Relaxed crystal structures

TiPtB (P-3m1), relaxed in r2SCAN:
{"group": "P-3m1", "cell": {"a": 2.941, "c": 9.728}, "sites": [["Ti", "2c", 0, 0, 0.164], ["B", "2d", "1/3", "2/3", -0.0019], ["Pt", "2d", "1/3", "2/3", 0.3772]]}
